Relaxed structures from a DFT study of an O vacancy near the interface of orthorhombic Hf0.5Zr0.5O2(100) on amorphous SiO2

They can include metastable forms and reference structures, such as a clean host or a free molecule. Learned potentials proposed many of the starting structures, and made any amorphous part.

A periodic cell (Hf25O173Si37Zr25), relaxed in r2SCAN:
260
Lattice="11.3069 0 0 0.0483 11.343 0 0 0 25.8547" pbc="T T T"
O 11.192 10.249 0.024
O 6.743 1.038 0.119
O 2.868 5.99 0.116
O 9.309 1.841 0.25
O 4.935 7.644 0.233
O 0.352 6.759 0.283
O 7.26 8.825 0.27
O 4.883 4.099 0.392
O 2.447 10.91 0.373
Zr 9.111 4.087 0.935
Zr 2.418 1.822 0.956
Hf 1.095 4.96 0.953
Hf 3.548 9.288 1.074
Zr 11.29 8.578 1.175
Hf 5.915 2.751 1.338
Zr 4.63 5.823 1.28
Zr 6.83 10.687 1.275
Hf 10.461 0.586 1.433
Hf 8.228 7.367 1.394
O 8.795 10.714 1.738
O 4.254 1.569 1.774
O 10.915 3.66 1.823
O 6.584 6.171 1.848
O 1.855 8.417 1.877
O 7.681 3.295 2.414
O 5.321 10.062 2.413
O 0.929 1.063 2.465
O 2.021 3.381 2.453
O 9.909 7.9 2.548
O 3.183 5.557 2.639
O 8.887 5.582 2.584
O 6.483 1.004 2.734
O 4.153 7.893 2.668
O 11.033 10.209 2.685
O 0.687 6.102 2.928
O 5.279 4.002 2.999
O 7.485 8.633 2.978
O 3.005 10.699 3.03
O 9.777 1.598 3.104
Zr 4.595 0.488 3.625
Zr 0.254 2.828 3.624
Zr 7.048 5.091 3.648
Zr 2.415 7.305 3.627
Zr 9.263 9.669 3.724
Hf 7.943 1.79 4.024
Hf 3.424 4.055 4.019
Hf 10.295 6.275 4.019
Hf 5.647 8.566 3.97
Hf 1.248 10.859 3.989
O 3.483 1.962 4.46
O 10.325 4.214 4.523
O 5.813 6.503 4.471
O 1.237 8.77 4.502
O 8.079 11.075 4.522
O 0.496 1.259 5.046
O 5.055 10.315 5.039
O 7.288 3.532 5.062
O 2.748 5.787 5.122
O 9.565 8.064 5.058
O 8.463 5.803 5.233
O 6.17 1.275 5.339
O 1.672 3.532 5.252
O 3.937 8.058 5.276
O 10.706 10.359 5.282
O 4.676 4.226 5.724
O 0.181 6.495 5.723
O 6.954 8.786 5.686
O 2.462 11.058 5.729
O 9.157 1.988 5.768
Zr 2.295 1.777 6.305
Zr 9.094 4.058 6.315
Zr 4.565 6.321 6.298
Zr 0.065 8.606 6.287
Zr 6.839 10.868 6.302
Hf 10.358 0.607 6.63
Hf 8.112 7.399 6.606
Hf 3.638 9.653 6.63
Hf 5.846 2.855 6.68
Hf 1.352 5.11 6.677
O 6.421 6.202 7.124
O 1.916 8.525 7.142
O 4.122 1.718 7.199
O 10.933 3.955 7.192
O 8.672 10.807 7.176
O 0.816 1.11 7.636
O 7.608 3.414 7.742
O 3.132 5.635 7.709
O 9.88 7.929 7.653
O 5.389 10.214 7.674
O 11.031 10.197 7.848
O 8.772 5.663 7.874
O 4.266 7.957 7.885
O 6.51 1.142 7.995
O 1.971 3.376 7.978
O 7.497 8.536 8.341
O 9.749 1.737 8.442
O 5.22 3.928 8.45
O 0.735 6.245 8.366
O 3.044 10.792 8.398
Zr 6.926 5.204 8.948
Zr 2.492 7.406 8.909
Zr 9.199 9.72 8.905
Zr 4.724 0.627 8.994
Zr 0.16 2.862 8.988
Hf 10.197 6.398 9.213
Hf 1.202 10.815 9.183
Hf 5.686 8.688 9.311
Hf 7.911 1.913 9.376
Hf 3.407 4.019 9.387
O 5.675 6.591 9.709
O 1.199 8.753 9.675
O 10.319 4.335 9.889
O 3.489 1.948 10.014
O 8.245 11.259 9.959
O 0.579 1.193 10.177
O 9.596 8.13 10.248
O 2.696 5.799 10.292
O 5.143 10.448 10.277
O 8.4 5.955 10.437
O 10.688 10.361 10.381
O 7.291 3.693 10.462
O 3.872 8.19 10.575
O 6.165 1.451 10.657
O 1.573 3.517 10.705
O 7.013 8.942 10.955
O 4.64 4.284 11.081
O 11.288 6.51 11.078
O 9.155 2.194 11.166
O 2.25 10.839 11.164
Zr 4.416 6.39 11.488
Zr 0.122 8.646 11.472
Zr 2.146 1.559 11.583
Zr 9.047 4.257 11.557
Hf 10.028 0.42 11.689
Zr 6.74 10.957 11.702
Hf 8.219 7.55 11.854
Hf 1.177 5.213 11.953
Hf 5.906 3.054 12.15
O 6.357 6.375 12.185
O 1.813 8.229 12.332
Hf 3.337 9.503 12.348
O 8.479 11.114 12.588
O 0.257 1.467 12.719
O 10.801 3.921 12.731
O 2.95 5.823 12.882
O 9.862 8.197 12.902
O 10.991 10.324 12.947
O 3.477 1.031 13.012
O 8.764 5.822 13.028
O 5.151 10.398 13.118
O 6.092 1.276 13.172
O 4.589 7.744 13.227
O 7.452 3.814 13.289
O 1.865 3.29 13.373
O 7.268 8.301 13.543
O 4.543 3.478 13.612
Si 6.088 7.247 13.598
Si 0.256 2.8 13.653
Si 4.796 0.514 13.817
O 0.759 5.865 13.862
Si 10.306 9.308 14.021
Si 7.807 5.174 14.19
O 2.666 9.892 14.2
Si 3.177 3.559 14.43
Si 2.241 6.165 14.389
O 6.479 6.041 14.654
O 0.253 8.747 14.858
O 9.153 9.684 15.09
O 2.898 4.936 15.23
Si 1.819 8.988 15.224
O 2.479 7.496 15.258
O 4.784 0.671 15.447
O 2.923 2.385 15.515
O 8.703 5.029 15.529
O 0.318 0.413 15.9
Si 11.167 1.971 15.862
O 9.582 1.956 16.253
Si 4.155 1.849 16.402
O 9.438 7.456 16.451
O 5.141 3.145 16.581
Si 9.144 9.051 16.595
Si 9.414 5.87 16.737
O 1.701 9.68 16.711
O 0.655 2.874 16.957
O 10.871 5.216 17.006
Si 0.459 10.651 17.111
O 7.568 3.082 17.405
O 7.709 9.244 17.37
O 10.367 9.824 17.352
Si 8.891 2.245 17.699
Si 6.104 3.576 17.812
O 3.694 1.429 17.905
Si 11.235 3.937 17.948
O 8.687 5.603 18.143
O 6.146 5.158 18.197
O 0.642 0.176 18.47
O 8.511 0.889 18.484
O 9.944 3.142 18.549
Si 7.063 8.986 18.861
Si 7.38 5.864 19.027
O 5.617 2.722 19.097
O 0.839 4.372 19.19
O 7.357 7.452 19.248
O 5.457 9.079 19.191
Si 4.28 1.852 19.375
O 1.367 6.925 19.643
O 7.774 10.076 19.823
Si 8.553 0.117 19.908
O 0.708 9.431 19.891
Si 0.346 10.988 19.966
O 4.69 0.505 20.138
Si 1.241 5.451 20.305
O 10.106 11.14 20.323
O 3.341 2.673 20.427
O 7.511 5.158 20.468
Si 1.579 8.263 20.532
O 3.13 8.725 20.511
Si 4.737 8.801 20.639
O 2.683 5.117 20.926
O 1.105 0.433 21.106
O 7.97 1.073 21.06
O 5.128 4.384 21.229
O 5.272 7.446 21.354
Si 3.615 3.929 21.454
O 0.216 5.529 21.569
Si 4.735 0.162 21.724
Si 6.626 4.663 21.725
O 5.148 9.942 21.72
O 0.952 7.992 22.011
O 7.281 3.312 22.288
O 3.327 0.401 22.426
Si 7.292 1.709 22.357
O 5.807 1.09 22.495
Si 1.749 0.644 22.562
Si 0.432 6.631 22.757
O 6.527 5.786 22.889
Si 5.493 7.035 22.91
O 1.442 2.127 23.141
O 3.404 3.693 23.05
O 4.099 6.703 23.639
O 10.393 6.714 23.646
O 8.126 1.382 23.72
O 1.245 10.92 23.663
O 1.623 6.265 23.774
O 6.187 8.236 23.765
Si 2.536 2.851 24.139
Si 2.82 6.954 24.638
O 3.333 1.733 24.975
Si 7.939 1.872 25.234
Si 10.195 6.413 25.248
O 2.655 8.476 25.161
Si 5.878 8.674 25.27
Si 1.143 11.085 25.254
O 1.875 3.573 25.491
O 10.692 4.77 25.519
O 7.447 3.373 25.61
O 5.204 10.098 25.648
O 0.595 1.209 25.782
O 8.645 5.868 25.81
O 9.684 7.957 25.839

A periodic cell (Hf25O173Si37Zr25, charge +1, net moment 1 μB), relaxed in r2SCAN:
260
Lattice="11.3069 0 0 0.0483 11.343 0 0 0 25.8547" pbc="T T T"
O 11.189 10.254 0.023
O 6.74 1.044 0.123
O 2.867 5.993 0.108
O 4.937 7.647 0.227
O 9.308 1.849 0.259
O 0.354 6.763 0.274
O 7.262 8.83 0.269
O 4.88 4.101 0.393
O 2.446 10.912 0.369
Zr 9.11 4.092 0.934
Hf 1.094 4.966 0.946
Zr 2.416 1.826 0.952
Hf 3.549 9.286 1.055
Zr 11.287 8.58 1.17
Hf 5.913 2.755 1.338
Zr 4.627 5.827 1.274
Zr 6.827 10.69 1.271
Hf 10.46 0.59 1.432
Hf 8.226 7.37 1.388
O 8.792 10.722 1.742
O 4.25 1.576 1.775
O 10.915 3.671 1.827
O 6.581 6.176 1.847
O 1.855 8.424 1.87
O 7.678 3.302 2.416
O 5.314 10.07 2.407
O 0.926 1.071 2.467
O 2.02 3.385 2.456
O 9.904 7.907 2.544
O 3.179 5.564 2.636
O 8.885 5.587 2.585
O 6.481 1.01 2.737
O 4.152 7.898 2.661
O 11.032 10.213 2.684
O 0.684 6.115 2.926
O 5.275 4.008 3.002
O 7.48 8.642 2.976
O 2.999 10.71 3.039
O 9.777 1.605 3.108
Zr 4.588 0.496 3.62
Zr 0.251 2.835 3.621
Zr 7.043 5.098 3.643
Zr 2.412 7.313 3.616
Zr 9.258 9.678 3.716
Hf 7.941 1.798 4.019
Hf 3.42 4.061 4.016
Hf 10.292 6.283 4.013
Hf 5.641 8.575 3.96
Hf 1.243 10.868 3.987
O 3.48 1.97 4.47
O 10.326 4.223 4.529
O 5.808 6.513 4.473
O 1.234 8.777 4.502
O 8.078 11.084 4.527
O 5.052 10.323 5.037
O 0.493 1.269 5.055
O 7.287 3.539 5.063
O 2.743 5.796 5.122
O 9.564 8.072 5.055
O 8.457 5.812 5.231
O 6.167 1.283 5.344
O 1.67 3.539 5.264
O 3.931 8.069 5.271
O 10.699 10.37 5.283
O 4.675 4.237 5.727
O 0.173 6.501 5.728
O 6.952 8.797 5.684
O 2.453 11.068 5.738
O 9.155 1.998 5.774
Zr 2.29 1.783 6.305
Zr 9.094 4.067 6.307
Zr 4.559 6.331 6.286
Zr 0.064 8.615 6.277
Zr 6.84 10.873 6.293
Hf 10.359 0.618 6.625
Hf 8.111 7.41 6.593
Hf 3.634 9.662 6.62
Hf 5.845 2.865 6.671
Hf 1.347 5.12 6.677
O 6.416 6.219 7.123
O 1.914 8.532 7.14
O 4.118 1.735 7.209
O 10.929 3.965 7.205
O 8.669 10.827 7.187
O 0.809 1.125 7.657
O 7.603 3.425 7.742
O 3.129 5.642 7.716
O 9.874 7.947 7.654
O 5.381 10.229 7.67
O 11.033 10.207 7.847
O 8.77 5.675 7.867
O 4.264 7.97 7.883
O 6.512 1.147 8.002
O 1.961 3.388 8.006
O 7.495 8.555 8.341
O 0.733 6.262 8.369
O 3.037 10.806 8.402
O 9.747 1.75 8.456
O 5.215 3.942 8.452
Zr 6.921 5.22 8.927
Zr 2.488 7.427 8.897
Zr 9.202 9.732 8.895
Zr 4.723 0.63 8.977
Zr 0.145 2.875 8.997
Hf 10.19 6.418 9.2
Hf 1.193 10.836 9.183
Hf 5.684 8.699 9.3
Hf 7.905 1.926 9.371
Hf 3.409 4.042 9.376
O 5.668 6.601 9.708
O 1.202 8.777 9.677
O 10.31 4.357 9.896
O 3.489 1.956 10.03
O 8.272 11.283 9.997
O 0.574 1.212 10.223
O 2.694 5.818 10.298
O 9.591 8.149 10.252
O 5.147 10.458 10.267
O 8.385 5.978 10.427
O 10.686 10.376 10.378
O 7.278 3.705 10.454
O 3.87 8.202 10.578
O 6.161 1.459 10.658
O 1.568 3.536 10.756
O 7.005 8.953 10.958
O 4.634 4.293 11.087
O 11.285 6.541 11.061
O 9.151 2.217 11.182
O 2.259 10.845 11.172
Zr 9.007 4.287 11.533
Zr 4.435 6.404 11.479
Zr 0.115 8.666 11.462
Zr 2.183 1.551 11.562
Hf 9.966 0.413 11.684
Zr 6.721 10.961 11.699
Hf 1.214 5.285 11.912
Hf 8.218 7.57 11.855
Hf 5.894 3.053 12.139
O 6.364 6.394 12.188
O 1.803 8.214 12.333
Hf 3.333 9.485 12.35
O 8.453 11.103 12.616
O 10.784 3.987 12.717
O 0.196 1.463 12.821
O 2.985 5.822 12.892
O 9.871 8.194 12.909
O 10.981 10.331 12.942
O 3.463 1.046 13.035
O 8.756 5.83 13.025
O 5.134 10.404 13.108
O 6.08 1.279 13.174
O 4.592 7.761 13.223
O 7.435 3.823 13.275
O 1.867 3.296 13.414
Si 0.28 2.883 13.531
O 4.541 3.473 13.623
Si 6.09 7.266 13.601
O 7.271 8.317 13.552
Si 4.789 0.514 13.821
O 0.783 5.859 13.849
Si 10.315 9.308 14.022
Si 7.789 5.179 14.177
O 2.67 9.886 14.209
Si 2.264 6.154 14.387
Si 3.199 3.553 14.467
O 6.473 6.054 14.655
O 0.264 8.757 14.868
O 9.168 9.687 15.1
Si 1.836 8.965 15.225
O 2.901 4.93 15.252
O 2.498 7.48 15.257
O 4.784 0.654 15.452
O 2.922 2.372 15.538
O 8.684 4.998 15.516
O 0.37 0.318 15.906
Si 11.168 1.814 16.033
O 9.585 1.85 16.274
Si 4.162 1.826 16.415
O 9.412 7.43 16.427
O 5.142 3.128 16.579
Si 9.134 9.025 16.59
Si 9.395 5.848 16.716
O 1.733 9.611 16.742
O 0.665 2.865 16.928
O 10.865 5.191 16.956
Si 0.482 10.545 17.153
O 7.572 3.055 17.378
O 7.71 9.238 17.371
O 10.375 9.761 17.366
Si 8.867 2.21 17.722
Si 6.108 3.56 17.806
O 3.703 1.409 17.917
Si 11.226 3.953 17.934
O 8.707 5.568 18.14
O 6.167 5.138 18.184
O 0.62 0.162 18.457
O 8.504 0.864 18.511
O 9.961 3.107 18.514
Si 7.066 8.963 18.863
Si 7.396 5.841 19.026
O 5.638 2.701 19.091
O 0.834 4.371 19.167
O 7.376 7.429 19.228
O 5.463 9.056 19.194
Si 4.301 1.834 19.386
O 1.365 6.914 19.627
O 7.781 10.043 19.834
Si 8.552 0.082 19.937
O 0.742 9.43 19.858
Si 0.353 10.978 19.975
O 4.717 0.492 20.148
Si 1.245 5.445 20.298
O 10.112 11.11 20.328
O 3.356 2.66 20.425
O 7.523 5.136 20.464
Si 1.586 8.25 20.522
O 3.139 8.694 20.513
Si 4.745 8.778 20.645
O 2.686 5.099 20.902
O 1.111 0.434 21.1
O 7.977 1.042 21.081
O 5.134 4.381 21.218
Si 3.623 3.922 21.449
O 5.292 7.426 21.353
O 0.219 5.519 21.559
Si 4.742 0.142 21.736
Si 6.632 4.648 21.725
O 5.145 9.921 21.727
O 0.931 7.989 21.988
O 7.277 3.29 22.279
O 3.328 0.395 22.42
Si 7.294 1.69 22.374
O 5.814 1.062 22.515
Si 1.753 0.645 22.563
Si 0.428 6.628 22.747
O 6.538 5.768 22.89
Si 5.507 7.02 22.912
O 3.408 3.696 23.044
O 1.448 2.13 23.132
O 4.108 6.695 23.635
O 10.391 6.707 23.638
O 8.135 1.377 23.731
O 1.241 10.923 23.661
O 1.628 6.273 23.755
O 6.202 8.223 23.764
Si 2.538 2.855 24.135
Si 2.824 6.953 24.627
O 3.333 1.736 24.972
O 2.661 8.477 25.147
Si 7.94 1.876 25.242
Si 10.194 6.414 25.242
Si 5.884 8.674 25.263
Si 1.14 11.089 25.253
O 1.875 3.577 25.485
O 10.691 4.772 25.517
O 7.446 3.377 25.611
O 5.208 10.099 25.637
O 0.594 1.213 25.781
O 8.643 5.871 25.808
O 9.684 7.958 25.833

A periodic cell (Hf25O173Si37Zr25, charge +2), relaxed in r2SCAN:
260
Lattice="11.3069 0 0 0.0483 11.343 0 0 0 25.8547" pbc="T T T"
O 2.87 6.051 0.031
O 11.224 10.279 0.07
O 6.728 1.104 0.188
O 0.391 6.814 0.224
O 4.977 7.695 0.209
O 9.312 1.897 0.277
O 7.295 8.867 0.255
O 4.857 4.122 0.403
O 2.488 10.971 0.367
Zr 2.443 1.871 0.913
Zr 9.137 4.141 0.917
Hf 1.119 5.019 0.907
Hf 3.587 9.326 1.017
Zr 4.626 5.88 1.218
Zr 11.309 8.59 1.185
Zr 6.842 10.714 1.261
Hf 10.478 0.616 1.422
Hf 5.913 2.799 1.358
Hf 8.238 7.398 1.365
O 4.256 1.608 1.788
O 10.947 3.72 1.808
O 6.59 6.19 1.824
O 8.806 10.756 1.753
O 1.893 8.473 1.851
O 7.699 3.332 2.42
O 5.325 10.098 2.39
O 0.946 1.089 2.453
O 2.042 3.401 2.466
O 9.905 7.935 2.544
O 3.176 5.587 2.58
O 8.906 5.618 2.564
O 4.186 7.912 2.635
O 11.045 10.235 2.7
O 6.495 1.028 2.761
O 0.697 6.189 2.895
O 5.29 4.033 3.018
O 7.493 8.673 2.967
O 9.802 1.642 3.099
O 3.024 10.735 3.053
Zr 4.601 0.521 3.614
Zr 0.275 2.852 3.591
Zr 7.063 5.125 3.61
Zr 2.438 7.344 3.581
Zr 9.274 9.697 3.705
Hf 5.657 8.602 3.934
Hf 7.968 1.821 3.998
Hf 3.432 4.088 3.983
Hf 10.313 6.315 3.992
Hf 1.264 10.891 3.971
O 3.525 2.001 4.496
O 10.358 4.258 4.502
O 5.829 6.544 4.458
O 1.266 8.794 4.506
O 8.124 11.111 4.552
O 0.519 1.28 5.025
O 7.309 3.559 5.038
O 5.081 10.341 5.036
O 2.77 5.817 5.09
O 9.595 8.092 5.058
O 8.473 5.841 5.202
O 1.701 3.55 5.275
O 3.949 8.097 5.253
O 10.727 10.373 5.293
O 6.187 1.289 5.353
O 4.706 4.273 5.708
O 0.199 6.518 5.721
O 6.977 8.817 5.678
O 2.488 11.091 5.742
O 9.189 2.027 5.755
Zr 4.604 6.359 6.241
Zr 2.311 1.791 6.294
Zr 9.129 4.1 6.258
Zr 0.109 8.622 6.271
Zr 6.868 10.869 6.277
Hf 10.371 0.62 6.585
Hf 5.876 2.894 6.6
Hf 8.158 7.436 6.575
Hf 3.665 9.674 6.61
Hf 1.377 5.13 6.654
O 6.46 6.246 7.106
O 10.956 3.988 7.161
O 1.952 8.557 7.167
O 8.675 10.86 7.236
O 4.121 1.839 7.277
O 0.799 1.159 7.596
O 7.64 3.44 7.681
O 3.188 5.637 7.682
O 9.909 7.98 7.668
O 5.402 10.258 7.692
O 8.81 5.718 7.836
O 4.298 7.982 7.866
O 11.052 10.223 7.862
O 6.504 1.165 7.988
O 1.951 3.44 8.085
O 0.776 6.28 8.346
O 7.532 8.582 8.334
O 9.737 1.767 8.429
O 5.332 3.988 8.399
O 3.073 10.871 8.392
Zr 0.097 2.865 8.923
Zr 6.996 5.253 8.878
Zr 2.537 7.375 8.892
Zr 9.254 9.72 8.904
Zr 4.703 0.653 9
Hf 7.877 1.921 9.241
Hf 10.255 6.421 9.2
Hf 1.236 10.815 9.176
Hf 3.569 4.037 9.262
Hf 5.715 8.702 9.276
O 5.701 6.605 9.659
O 1.287 8.74 9.692
O 10.194 4.404 9.796
O 8.378 0.055 10.078
O 0.667 1.165 10.125
O 3.468 2.066 10.078
O 2.721 5.66 10.296
O 9.665 8.15 10.287
O 5.13 10.443 10.308
O 7.441 3.622 10.414
O 8.361 6.089 10.42
O 10.769 10.307 10.416
O 6.181 1.446 10.608
O 3.891 8.15 10.558
O 0.96 3.371 10.932
O 7.087 9.003 10.91
O 4.782 4.299 11.02
O 0.086 6.517 11.061
O 2.303 10.805 11.182
O 9.662 2.34 11.369
Zr 8.944 4.501 11.543
Zr 4.511 6.365 11.453
Zr 0.253 8.602 11.476
Hf 10.035 0.263 11.737
Zr 2.244 1.494 11.673
Zr 6.786 10.975 11.668
Hf 8.292 7.674 11.893
Si 11.11 2.83 12.026
Hf 5.931 3.019 12.139
Hf 1.287 5.256 12.061
O 6.44 6.489 12.141
Hf 3.49 9.504 12.29
O 1.906 8.283 12.432
O 8.522 10.959 12.641
O 0.287 1.47 12.707
O 10.727 4.218 12.695
O 3.108 5.852 12.893
O 3.639 0.92 12.974
O 2.191 3.331 13.001
O 10.038 8.157 13.001
O 11.106 10.326 13.013
O 8.745 5.941 13.071
O 5.309 10.351 13.11
O 6.229 1.232 13.154
O 7.477 3.894 13.169
O 4.656 7.802 13.166
O 4.708 3.41 13.626
Si 6.141 7.321 13.572
O 7.332 8.37 13.57
Si 4.95 0.454 13.835
O 0.905 5.962 13.898
Si 10.413 9.315 14.066
Si 7.772 5.199 14.175
O 2.941 9.869 14.247
Si 3.223 3.437 14.276
Si 2.421 6.062 14.405
O 6.459 6.086 14.613
O 0.45 8.993 15.093
O 2.977 4.776 15.178
Si 2.238 8.88 15.245
O 9.294 9.641 15.174
O 2.75 7.375 15.255
O 4.885 0.609 15.447
O 2.962 2.255 15.359
O 8.604 4.883 15.504
O 0.533 0.057 16.195
Si 4.162 1.805 16.335
O 9.379 7.283 16.267
O 5.163 3.085 16.499
Si 9.117 8.845 16.605
Si 0.486 9.855 16.636
Si 9.395 5.708 16.668
O 9.745 1.39 16.767
O 2.005 9.324 16.816
O 10.851 5.035 16.859
Si 0.007 1.231 17.182
O 0.7 2.69 17.151
O 7.6 2.908 17.32
O 7.722 9.134 17.373
O 10.467 9.385 17.418
Si 6.144 3.476 17.721
O 3.667 1.425 17.841
Si 8.845 2.107 17.916
Si 11.211 3.877 17.951
O 6.224 5.06 18.065
O 8.747 5.565 18.123
O 9.893 3.151 18.604
O 0.223 0.628 18.665
Si 6.988 8.87 18.849
O 8.316 0.932 18.864
O 5.615 2.692 19.031
Si 7.396 5.761 18.969
O 0.765 4.483 19.148
O 5.383 9.002 19.142
O 7.283 7.337 19.187
Si 4.254 1.864 19.317
O 1.301 7.043 19.552
O 0.939 9.681 19.654
O 7.655 9.92 19.858
Si 0.204 11.074 19.998
O 4.654 0.532 20.112
Si 8.493 11.265 20.11
Si 1.209 5.569 20.236
O 3.302 2.721 20.33
O 7.508 5.052 20.404
Si 1.539 8.396 20.421
O 9.991 10.783 20.383
O 3.119 8.669 20.56
Si 4.718 8.783 20.633
O 2.661 5.191 20.817
O 0.845 0.51 21.209
O 5.093 4.4 21.173
O 5.324 7.457 21.34
O 7.927 0.735 21.371
Si 3.563 3.981 21.36
O 0.21 5.667 21.517
Si 4.65 0.169 21.696
Si 6.604 4.603 21.668
O 5.107 9.959 21.685
O 0.757 8.192 21.844
O 7.225 3.218 22.198
O 3.2 0.39 22.313
Si 7.185 1.634 22.446
O 5.663 1.103 22.546
Si 1.649 0.67 22.578
Si 0.389 6.814 22.663
O 6.553 5.737 22.831
Si 5.555 7.017 22.881
O 3.322 3.747 22.96
O 1.392 2.149 23.179
O 1.643 6.519 23.628
O 4.162 6.72 23.631
O 10.388 6.803 23.615
O 6.267 8.211 23.745
O 1.224 10.924 23.692
O 8.039 1.405 23.806
Si 2.524 2.901 24.095
Si 2.854 7.041 24.563
O 3.35 1.802 24.938
O 2.731 8.556 25.125
Si 10.212 6.469 25.207
Si 5.928 8.705 25.225
Si 7.922 1.929 25.294
Si 1.161 11.114 25.271
O 1.883 3.625 25.466
O 10.709 4.828 25.494
O 7.44 3.436 25.647
O 5.259 10.136 25.604
O 0.606 1.243 25.785
O 8.66 5.916 25.782
O 9.707 7.998 25.842
